Relaxed structures: Cmcm YSi(010) on Cmcm La3TaO7(001)

8 cells of YSi(010) on 3 of La3TaO7(001), with [001] along [010]; the film is strained by −1.9% and −2.0% in the plane and +0.8% along its normal. The learned potential PET-MAD placed the film on the substrate, for up to three pairs of terminations. DFT then relaxed up to 6 Å on each side of the interface, with the rest of the substrate held and the rest of the film rigid, and the same atoms of each slab alone.

The interface (45 La, 105 O, 48 Si, 15 Ta and 48 Y atoms), relaxed in r2SCAN+rVV10:
261
Lattice="-4.2081 6.2433 0 -11.7901 -12.4866 0 0 0 48" pbc="T T F"
O -10.736 -7.048 7.44
O -14.695 -5.177 7.438
O -7.96 -5.177 7.438
O -11.056 -3.586 7.406
O -4.32 -3.586 7.406
O -8.208 -0.805 7.44
O -1.473 -0.805 7.44
O -5.433 1.067 7.438
O -1.793 2.657 7.406
La -11.132 -9.281 7.489
La -12.48 -5.655 7.481
La -5.744 -5.655 7.481
La -8.605 -3.038 7.489
La -3.217 0.588 7.481
La -6.077 3.206 7.489
O -9.118 -8.935 8.972
O -13.553 -7.387 8.969
O -6.591 -2.692 8.972
O -11.026 -1.144 8.969
O -4.291 -1.144 8.969
O -4.064 3.551 8.972
La -9.155 -6.401 9.174
Ta -11.39 -3.089 9.238
Ta -4.654 -3.089 9.238
La -6.628 -0.158 9.174
Ta -2.127 3.154 9.238
La -4.1 6.086 9.174
O -11.979 -9.628 9.61
O -11.85 -4.994 9.605
O -5.114 -4.994 9.605
O -9.451 -3.385 9.61
O -2.587 1.249 9.605
O -6.924 2.858 9.61
La -10.081 -9.562 11.221
O -10.332 -7.226 11.176
La -12.615 -6.731 11.223
O -14.684 -5.621 11.181
O -7.948 -5.621 11.181
La -7.554 -3.319 11.221
O -11.664 -2.681 11.212
O -4.929 -2.681 11.212
O -7.805 -0.982 11.176
O -1.07 -0.982 11.176
La -10.088 -0.487 11.223
La -3.353 -0.487 11.223
O -5.421 0.623 11.181
La -5.027 2.925 11.221
O -2.401 3.562 11.212
O -11.96 -9.746 12.859
O -11.74 -5.058 12.859
O -5.004 -5.058 12.859
O -9.432 -3.503 12.859
O -2.477 1.185 12.859
O -6.905 2.741 12.859
La -9.263 -6.243 13.126
Ta -11.367 -3.122 13.126
Ta -4.631 -3.122 13.126
La -6.736 0 13.126
La 0 0 13.126
Ta -2.104 3.122 13.126
O -9.093 -8.984 13.393
O -13.521 -7.429 13.393
O -6.566 -2.741 13.393
O -10.994 -1.186 13.393
O -4.259 -1.185 13.393
O -4.039 3.503 13.393
La -10.951 -9.199 15.063
O -10.573 -6.894 15.063
La -12.625 -5.787 15.063
La -5.89 -5.787 15.063
O -14.903 -5.273 15.063
O -8.168 -5.273 15.063
O -11.094 -3.527 15.063
O -4.359 -3.527 15.063
La -8.424 -2.955 15.063
O -8.046 -0.651 15.063
O -1.31 -0.651 15.063
La -3.362 0.456 15.063
O -5.641 0.97 15.063
O -1.831 2.717 15.063
La -5.897 3.288 15.063
O -9.093 -8.984 16.734
O -13.521 -7.429 16.734
O -6.566 -2.741 16.734
O -10.994 -1.186 16.734
O -4.259 -1.185 16.734
O -4.039 3.503 16.734
La -9.263 -6.243 17.001
Ta -11.367 -3.122 17.001
Ta -4.631 -3.122 17.001
La -6.736 0 17.001
La 0 0 17.001
Ta -2.104 3.122 17.001
O -11.96 -9.746 17.267
O -11.74 -5.058 17.267
O -5.004 -5.058 17.267
O -9.432 -3.503 17.267
O -2.477 1.185 17.267
O -6.905 2.741 17.267
La -10.102 -9.531 18.938
O -10.358 -7.213 18.938
La -12.636 -6.699 18.938
O -14.688 -5.592 18.938
O -7.953 -5.592 18.938
La -7.574 -3.288 18.938
O -11.64 -2.717 18.938
O -4.904 -2.717 18.938
O -7.83 -0.97 18.938
O -1.095 -0.97 18.938
La -10.109 -0.456 18.938
La -3.373 -0.456 18.938
O -5.425 0.651 18.938
La -5.047 2.955 18.938
O -2.377 3.527 18.938
O -11.984 -9.695 20.576
O -11.71 -5.042 20.586
O -9.43 -3.474 20.612
O -5 -5.045 20.694
O -2.468 1.211 20.709
O -6.878 2.731 20.66
La -9.292 -6.247 20.781
La -4.201 6.191 20.824
Ta -13.895 -9.306 20.948
Ta -11.369 -3.103 20.927
Ta -4.62 -3.103 20.904
La -6.701 -0.024 20.858
O -9.11 -8.996 21.117
O -13.564 -7.363 21.109
O -6.546 -2.702 21.14
O -11.024 -1.151 21.112
O -4.235 -1.169 21.16
O -4.064 3.533 21.173
La -10.97 -9.209 22.733
O -10.61 -6.931 22.718
O -8.284 -5.393 22.708
O -14.896 -5.306 22.711
La -12.579 -5.7 22.766
O -11.158 -3.435 22.833
La -8.482 -3.046 22.816
O -8.046 -0.698 22.814
O -13.607 -9.6 22.862
La -6.001 -5.887 22.855
O -4.231 -3.434 22.864
O -1.319 -0.681 22.881
La -3.199 0.667 22.91
O -5.548 0.947 22.869
La -5.924 3.265 22.919
O -6.592 -3.756 24.076
La -9.321 -6.34 24.523
O -9.172 -8.953 24.615
O -13.343 -7.188 24.62
La -15.827 -6.199 24.575
La -6.846 0.052 24.582
Ta -4.86 -3.42 24.746
O -11.134 -1.131 24.651
O -11.702 -9.825 24.888
O -11.563 -5.159 24.873
O -3.82 3.753 24.887
O -9.463 -3.513 24.985
Ta -11.49 -3.138 25.032
O -2.153 1.258 25.022
O -7.053 2.457 25.013
Ta -13.584 -9.106 25.081
O -5.066 -1.529 25.077
O -9.069 0.869 25.282
Y -10.383 -9.282 26.63
Y -12.473 -6.155 26.64
Y -6.417 -6.669 26.724
Y -8.797 -3.621 27.025
Y -4.201 3.901 27.088
Y -2.122 0.903 27.159
Y -7.521 1.843 27.249
Y -5.295 -1.4 27.303
Si -11.674 -3.226 27.622
Si -13.175 -8.835 27.656
Si -9.563 -6.489 27.71
Si -15.194 -5.729 27.769
Si -6.087 -4.027 27.919
Si -8.081 -0.986 27.932
Si -2.602 -1.755 28.035
Si -4.787 1.311 28.032
Si -10.645 -4.877 29.218
Si -12.018 -10.339 29.278
Si -8.518 -8.02 29.315
Si -14.092 -7.259 29.348
Si -9.245 0.582 29.42
Si -7.138 -2.55 29.513
Si -5.791 2.912 29.547
Si -3.681 -0.217 29.562
Y -11.295 -7.617 30.013
Y -13.428 -4.509 30.018
Y -7.874 -5.319 30.082
Y -9.966 -2.156 30.082
Y -4.362 -2.95 30.228
Y -0.837 -0.578 30.162
Y -6.486 0.181 30.216
Y -2.984 2.538 30.158
Y -11.996 -10.355 32.417
Y -8.522 -8.014 32.417
Y -14.1 -7.234 32.417
Y -10.626 -4.893 32.417
Y -7.152 -2.551 32.417
Y -3.679 -0.21 32.417
Y -9.257 0.57 32.417
Y -5.783 2.912 32.417
Si -11.309 -7.625 33.125
Si -7.836 -5.284 33.125
Si -13.413 -4.503 33.125
Si -4.362 -2.943 33.125
Si -9.94 -2.162 33.125
Si -0.889 -0.601 33.125
Si -6.466 0.179 33.125
Si -2.993 2.52 33.125
Si -10.258 -9.184 34.713
Si -6.784 -6.843 34.713
Si -12.362 -6.062 34.713
Si -8.888 -3.721 34.713
Si -5.415 -1.38 34.713
Si -1.941 0.961 34.713
Si -7.519 1.742 34.713
Si -4.045 4.083 34.713
Y -13.047 -8.793 35.421
Y -9.573 -6.452 35.421
Y -15.151 -5.671 35.421
Y -6.1 -4.111 35.421
Y -11.677 -3.33 35.421
Y -2.626 -1.769 35.421
Y -8.204 -0.989 35.421
Y -4.73 1.352 35.421
Y -10.259 -9.184 37.7
Y -6.786 -6.843 37.7
Y -12.364 -6.062 37.7
Y -8.89 -3.721 37.7
Y -5.416 -1.38 37.7
Y -1.943 0.961 37.7
Y -7.521 1.742 37.7
Y -4.047 4.083 37.7
Si -13.05 -8.793 38.427
Si -9.577 -6.452 38.427
Si -15.154 -5.671 38.427
Si -6.103 -4.11 38.427
Si -11.681 -3.33 38.427
Si -2.63 -1.769 38.427
Si -8.207 -0.989 38.427
Si -4.734 1.353 38.427
Si -11.995 -10.352 39.998
Si -8.521 -8.011 39.998
Si -14.099 -7.231 39.998
Si -10.625 -4.889 39.998
Si -7.152 -2.548 39.998
Si -3.678 -0.207 39.998
Si -9.256 0.574 39.998
Si -5.782 2.915 39.998
Y -11.31 -7.619 40.65
Y -7.837 -5.278 40.65
Y -13.414 -4.498 40.65
Y -4.363 -2.937 40.65
Y -9.941 -2.156 40.65
Y -0.89 -0.596 40.65
Y -6.467 0.185 40.65
Y -2.994 2.526 40.65

The strained slab of Cmcm YSi(010) alone (48 Si and 48 Y atoms), relaxed in r2SCAN+rVV10:
96
Lattice="-4.2081 6.2433 0 -11.7901 -12.4866 0 0 0 26.88" pbc="T T F"
Y -10.247 -9.176 6.697
Y -6.774 -6.835 6.697
Y -12.351 -6.054 6.697
Y -8.878 -3.713 6.697
Y -5.404 -1.372 6.697
Y -1.931 0.969 6.697
Y -7.509 1.75 6.697
Y -4.035 4.091 6.697
Si -13.036 -8.786 7.338
Si -9.563 -6.444 7.338
Si -15.14 -5.664 7.338
Si -6.089 -4.103 7.338
Si -11.667 -3.323 7.338
Si -2.616 -1.762 7.338
Si -8.193 -0.981 7.338
Si -4.72 1.36 7.338
Si -11.985 -10.347 8.931
Si -8.511 -8.005 8.931
Si -14.089 -7.225 8.931
Si -10.615 -4.884 8.931
Si -7.141 -2.543 8.931
Si -3.668 -0.201 8.931
Si -9.246 0.579 8.931
Si -5.772 2.92 8.931
Y -11.3 -7.615 9.63
Y -7.826 -5.274 9.63
Y -13.404 -4.494 9.63
Y -4.353 -2.933 9.63
Y -9.93 -2.153 9.63
Y -0.879 -0.592 9.63
Y -6.457 0.189 9.63
Y -2.983 2.53 9.63
Y -11.985 -10.348 11.939
Y -8.511 -8.007 11.939
Y -14.089 -7.226 11.939
Y -10.615 -4.885 11.939
Y -7.141 -2.544 11.939
Y -3.668 -0.203 11.939
Y -9.246 0.578 11.939
Y -5.772 2.919 11.939
Si -11.298 -7.618 12.647
Si -7.825 -5.276 12.647
Si -13.402 -4.496 12.647
Si -4.351 -2.935 12.647
Si -9.929 -2.155 12.647
Si -0.878 -0.594 12.647
Si -6.455 0.186 12.647
Si -2.982 2.528 12.647
Si -10.246 -9.177 14.235
Si -6.773 -6.835 14.235
Si -12.351 -6.055 14.235
Si -8.877 -3.714 14.235
Si -5.404 -1.372 14.235
Si -1.93 0.969 14.235
Si -7.508 1.749 14.235
Si -4.034 4.091 14.235
Y -13.036 -8.786 14.943
Y -9.562 -6.444 14.943
Y -15.14 -5.664 14.943
Y -6.089 -4.103 14.943
Y -11.666 -3.323 14.943
Y -2.615 -1.762 14.943
Y -8.193 -0.981 14.943
Y -4.719 1.36 14.943
Y -10.248 -9.177 17.222
Y -6.775 -6.835 17.222
Y -12.353 -6.055 17.222
Y -8.879 -3.714 17.222
Y -5.405 -1.372 17.222
Y -1.932 0.969 17.222
Y -7.51 1.749 17.222
Y -4.036 4.09 17.222
Si -13.039 -8.785 17.949
Si -9.566 -6.444 17.949
Si -15.143 -5.664 17.949
Si -6.092 -4.103 17.949
Si -11.67 -3.322 17.949
Si -2.619 -1.762 17.949
Si -8.196 -0.981 17.949
Si -4.723 1.36 17.949
Si -11.984 -10.345 19.52
Si -8.51 -8.004 19.52
Si -14.088 -7.223 19.52
Si -10.614 -4.882 19.52
Si -7.141 -2.541 19.52
Si -3.667 -0.199 19.52
Si -9.245 0.581 19.52
Si -5.771 2.922 19.52
Y -11.299 -7.612 20.172
Y -7.826 -5.271 20.172
Y -13.403 -4.49 20.172
Y -4.352 -2.93 20.172
Y -9.93 -2.149 20.172
Y -0.879 -0.588 20.172
Y -6.456 0.192 20.172
Y -2.983 2.533 20.172

The interface (45 La, 105 O, 48 Si, 15 Ta and 48 Y atoms), relaxed in r2SCAN+rVV10:
261
Lattice="-4.2081 6.2433 0 -11.7901 -12.4866 0 0 0 48" pbc="T T F"
O -12.059 -9.652 7.199
O -11.793 -4.933 7.189
O -5.057 -4.933 7.189
O -9.532 -3.408 7.199
O -2.53 1.31 7.189
O -7.004 2.835 7.199
La -15.88 -6.415 7.491
La -9.144 -6.415 7.491
La -6.617 -0.172 7.491
O -9.095 -8.792 7.617
O -13.694 -7.362 7.624
O -6.959 -7.362 7.624
Ta -11.364 -3.132 7.601
Ta -4.629 -3.132 7.601
O -6.568 -2.549 7.617
O -4.432 -1.119 7.624
Ta -2.101 3.112 7.601
O -4.041 3.694 7.617
La -10.819 -9.262 9.213
La -12.613 -5.932 9.212
La -5.878 -5.932 9.212
La -8.291 -3.019 9.213
La -3.351 0.312 9.212
La -5.764 3.225 9.213
O -10.492 -6.912 9.283
O -14.91 -5.349 9.289
O -8.174 -5.349 9.289
O -7.965 -0.669 9.283
O -1.229 -0.669 9.283
O -5.647 0.894 9.289
O -11.114 -3.525 9.409
O -4.379 -3.525 9.409
O -1.851 2.718 9.409
O -13.533 -7.442 11.049
O -11.006 -1.199 11.049
O -4.271 -1.199 11.049
O -9.077 -8.97 11.054
O -6.55 -2.727 11.054
O -4.023 3.517 11.054
La -9.237 -6.281 11.3
La -6.71 -0.038 11.3
La -4.183 6.205 11.3
Ta -11.345 -3.153 11.353
Ta -4.61 -3.153 11.353
Ta -2.082 3.09 11.353
O -11.947 -9.761 11.552
O -11.73 -5.075 11.557
O -4.995 -5.075 11.557
O -9.42 -3.518 11.552
O -2.468 1.169 11.557
O -6.893 2.725 11.552
La -10.102 -9.531 13.24
O -10.358 -7.213 13.24
La -12.636 -6.699 13.24
O -14.688 -5.592 13.24
O -7.953 -5.592 13.24
La -7.574 -3.288 13.24
O -11.64 -2.717 13.24
O -4.904 -2.717 13.24
O -7.83 -0.97 13.24
O -1.095 -0.97 13.24
La -10.109 -0.456 13.24
La -3.373 -0.456 13.24
O -5.425 0.651 13.24
La -5.047 2.955 13.24
O -2.377 3.527 13.24
O -11.96 -9.746 14.91
O -11.74 -5.058 14.91
O -5.004 -5.058 14.91
O -9.432 -3.503 14.91
O -2.477 1.185 14.91
O -6.905 2.741 14.91
La -9.263 -6.243 15.177
Ta -11.367 -3.122 15.177
Ta -4.631 -3.122 15.177
La -6.736 0 15.177
La 0 0 15.177
Ta -2.104 3.122 15.177
O -9.093 -8.984 15.444
O -13.521 -7.429 15.444
O -6.566 -2.741 15.444
O -10.994 -1.186 15.444
O -4.259 -1.185 15.444
O -4.039 3.503 15.444
La -10.951 -9.199 17.114
O -10.573 -6.894 17.114
La -12.625 -5.787 17.114
La -5.89 -5.787 17.114
O -14.903 -5.273 17.114
O -8.168 -5.273 17.114
O -11.094 -3.527 17.114
O -4.359 -3.527 17.114
La -8.424 -2.955 17.114
O -8.046 -0.651 17.114
O -1.31 -0.651 17.114
La -3.362 0.456 17.114
O -5.641 0.97 17.114
O -1.831 2.717 17.114
La -5.897 3.288 17.114
O -9.093 -8.984 18.785
O -13.521 -7.429 18.785
O -6.566 -2.741 18.785
O -10.994 -1.186 18.785
O -4.259 -1.185 18.785
O -4.039 3.503 18.785
La -9.263 -6.243 19.051
Ta -11.367 -3.122 19.051
Ta -4.631 -3.122 19.051
La -6.736 0 19.051
La 0 0 19.051
Ta -2.104 3.122 19.051
O -11.96 -9.746 19.318
O -11.74 -5.058 19.318
O -5.004 -5.058 19.318
O -9.432 -3.503 19.318
O -2.477 1.185 19.318
O -6.905 2.741 19.318
La -10.071 -9.563 20.937
O -10.336 -7.232 20.931
O -7.944 -5.624 20.933
La -10.087 -0.497 20.939
La -12.621 -6.759 20.963
La -7.524 -3.327 20.965
O -11.638 -2.718 20.974
O -4.912 -2.677 20.979
O -1.103 -1.029 21.04
La -3.361 -0.506 20.989
O -5.368 0.636 21.041
La -5.007 2.923 20.985
O -2.414 3.546 20.981
O -14.746 -5.627 21.06
O -7.776 -0.933 21.064
O -11.911 -9.282 22.519
O -5.454 -4.928 22.519
O -11.666 -5.113 22.575
O -9.413 -3.606 22.573
O -2.197 1.261 22.709
O -7.077 2.518 22.694
La -9.264 -6.245 22.842
Ta -11.327 -3.185 22.917
Ta -13.807 -9.246 22.985
Ta -4.771 -3.157 22.987
La -6.553 -0.176 23.013
La -4.118 6.017 23.004
O -9.057 -9.056 23.151
O -13.655 -7.256 23.158
O -6.677 -2.559 23.163
O -10.916 -1.255 23.159
O -4.267 -1.209 23.22
O -4.02 3.498 23.228
La -10.833 -9.161 24.695
La -5.971 -5.877 24.694
La -12.541 -5.683 24.727
La -8.567 -2.996 24.724
O -10.511 -6.847 24.822
O -8.24 -5.318 24.823
La -6.322 3.052 24.818
O -13.354 -9.439 24.889
O -14.947 -5.303 24.95
O -4.744 -3.65 24.883
O -11.116 -3.514 24.867
La -2.962 0.798 24.851
O -8.01 -0.63 24.95
O -1.753 -1.027 25.293
O -5.128 1.226 25.286
Y -9.33 -6.153 26.726
Y -11.437 -3.033 27.118
Y -13.073 -8.642 27.194
Y -15.061 -5.474 27.203
Y -5.617 -3.62 27.19
Y -7.813 -0.589 27.203
Y -2.33 -1.394 27.514
Y -4.589 1.624 27.514
Si -10.096 -8.912 27.831
Si -6.487 -6.482 27.83
Si -12.2 -5.811 27.861
Si -8.573 -3.366 27.859
Si -1.783 1.272 28.121
Si -7.26 2.12 28.127
Si -5.128 -1.062 28.157
Si -3.843 4.343 28.154
Si -11.098 -7.331 29.414
Si -7.58 -4.96 29.411
Si -13.175 -4.183 29.495
Si -9.719 -1.854 29.494
Si -4.129 -2.621 29.709
Si -0.653 -0.278 29.675
Si -6.247 0.491 29.68
Si -2.77 2.834 29.708
Y -8.309 -7.673 30.183
Y -10.373 -4.612 30.181
Y -11.733 -10.023 30.279
Y -13.837 -6.901 30.291
Y -6.951 -2.261 30.291
Y -9.056 0.862 30.279
Y -3.449 0.107 30.391
Y -5.553 3.228 30.392
Y -11.084 -7.306 32.59
Y -7.61 -4.964 32.59
Y -13.188 -4.184 32.59
Y -4.137 -2.623 32.59
Y -9.714 -1.843 32.59
Y -0.663 -0.282 32.59
Y -6.241 0.499 32.59
Y -2.767 2.84 32.59
Si -11.767 -10.038 33.299
Si -8.293 -7.697 33.299
Si -13.871 -6.916 33.299
Si -10.398 -4.575 33.299
Si -6.924 -2.234 33.299
Si -3.451 0.108 33.299
Si -9.028 0.888 33.299
Si -5.554 3.229 33.299
Si -12.819 -8.475 34.886
Si -9.346 -6.134 34.886
Si -14.923 -5.354 34.886
Si -5.872 -3.793 34.886
Si -11.45 -3.012 34.886
Si -2.399 -1.451 34.886
Si -7.976 -0.671 34.886
Si -4.503 1.67 34.886
Y -10.031 -8.865 35.594
Y -6.557 -6.523 35.594
Y -12.135 -5.743 35.594
Y -8.662 -3.402 35.594
Y -5.188 -1.061 35.594
Y -1.714 1.281 35.594
Y -7.292 2.061 35.594
Y -3.818 4.402 35.594
Y -12.821 -8.475 37.873
Y -9.348 -6.134 37.873
Y -14.925 -5.354 37.873
Y -5.874 -3.793 37.873
Y -11.452 -3.012 37.873
Y -2.401 -1.451 37.873
Y -7.978 -0.671 37.873
Y -4.505 1.67 37.873
Si -10.034 -8.864 38.601
Si -6.561 -6.523 38.601
Si -12.138 -5.743 38.601
Si -8.665 -3.401 38.601
Si -5.191 -1.06 38.601
Si -1.718 1.281 38.601
Si -7.295 2.062 38.601
Si -3.822 4.403 38.601
Si -11.083 -7.302 40.172
Si -7.61 -4.961 40.172
Si -13.187 -4.181 40.172
Si -4.136 -2.62 40.172
Si -9.714 -1.839 40.172
Si -0.663 -0.278 40.172
Si -6.24 0.502 40.172
Si -2.767 2.843 40.172
Y -11.768 -10.032 40.824
Y -8.294 -7.691 40.824
Y -13.872 -6.911 40.824
Y -10.398 -4.569 40.824
Y -6.925 -2.228 40.824
Y -3.451 0.113 40.824
Y -9.029 0.893 40.824
Y -5.555 3.235 40.824
